Relaxed structures: In0.875Ga0.125As0.4375P0.5625/In0.5Al0.5As0.375P0.625 on InP(001)

Each layer is strained to the substrate's lattice, and an alloy is one quasirandom cell.

A superlattice of the two layers (Al10As18Ga2In36P30), relaxed in r2SCAN:
96
Lattice="8.3226 0 0 0 8.3226 0 0 0 34.6011" pbc="T T T"
In 4.175 8.307 0.734
In 8.316 8.301 0.71
In 0.028 4.185 0.825
In 4.146 4.18 0.784
P 6.247 8.31 2.192
As 2.081 0 2.259
P 2.112 4.173 2.304
P 6.223 4.177 2.251
In 6.218 2.059 3.686
In 6.19 6.268 3.705
In 2.108 2.107 3.773
In 2.145 6.229 3.795
As 8.3 6.235 5.218
As 4.182 1.98 5.349
As 8.305 2.087 5.255
P 4.197 6.339 5.294
In 4.192 4.228 6.729
Ga 4.197 8.242 6.73
In 8.293 4.18 6.791
In 8.297 8.301 6.777
P 6.127 8.298 8.122
P 6.223 4.174 8.221
As 2.193 8.204 8.202
As 2.099 4.271 8.301
In 6.169 2.055 9.596
In 6.222 6.258 9.65
In 2.14 2.049 9.681
Ga 2.102 6.263 9.733
P 0.077 6.266 11.034
As 8.289 2.056 11.121
P 4.084 6.24 11.066
P 4.185 2.083 11.155
In 0.003 4.228 12.58
In 4.152 4.184 12.573
In 4.193 8.3 12.553
In 8.28 8.252 12.625
P 2.084 4.18 14.046
P 6.231 4.19 14.044
As 2.107 8.307 14.093
P 6.204 8.292 14.102
In 2.095 2.137 15.544
In 6.211 2.102 15.522
In 2.143 6.187 15.593
In 6.164 6.217 15.576
As 8.315 6.249 17.04
As 8.321 2.076 17.064
As 4.146 2.18 17.149
P 4.154 6.146 17.142
Al 4.106 4.221 18.524
In 0.047 4.179 18.587
In 0.025 8.307 18.617
In 4.132 8.274 18.573
As 6.115 4.167 19.916
P 6.23 0.002 20.011
P 2.206 4.271 19.971
P 2.09 8.232 20.11
In 2.12 2.134 21.415
Al 2.114 6.208 21.388
In 6.197 2.071 21.462
In 6.204 6.258 21.46
P 0.123 6.134 22.718
P 0.007 2.186 22.849
P 4.027 6.248 22.833
P 4.145 2.08 22.963
Al 4.163 4.198 24.114
Al 8.316 4.205 24.11
In 0.083 8.281 24.139
Al 4.082 8.293 24.123
P 6.231 4.285 25.345
As 2.087 4.167 25.466
As 6.126 8.212 25.462
P 2.21 8.313 25.575
Al 2.124 2.059 26.791
In 6.2 2.16 26.8
Al 6.159 6.165 26.811
Al 2.161 6.254 26.816
As 0.003 6.253 28.021
As 0.116 2.062 28.159
P 4.151 6.132 28.165
As 4.039 2.182 28.296
In 0.107 4.21 29.624
Al 4.072 4.247 29.633
In 4.14 8.241 29.652
In 0.03 8.267 29.676
As 6.155 4.175 30.93
P 2.191 4.299 31.104
P 6.243 8.313 31.074
P 2.09 8.198 31.178
In 2.104 2.103 32.471
In 6.233 2.09 32.49
Al 2.102 6.231 32.521
In 6.239 6.235 32.516
P 0.01 2.117 33.925
P 4.165 2.095 33.943
P 0.108 6.205 33.855
P 4.068 6.231 33.873
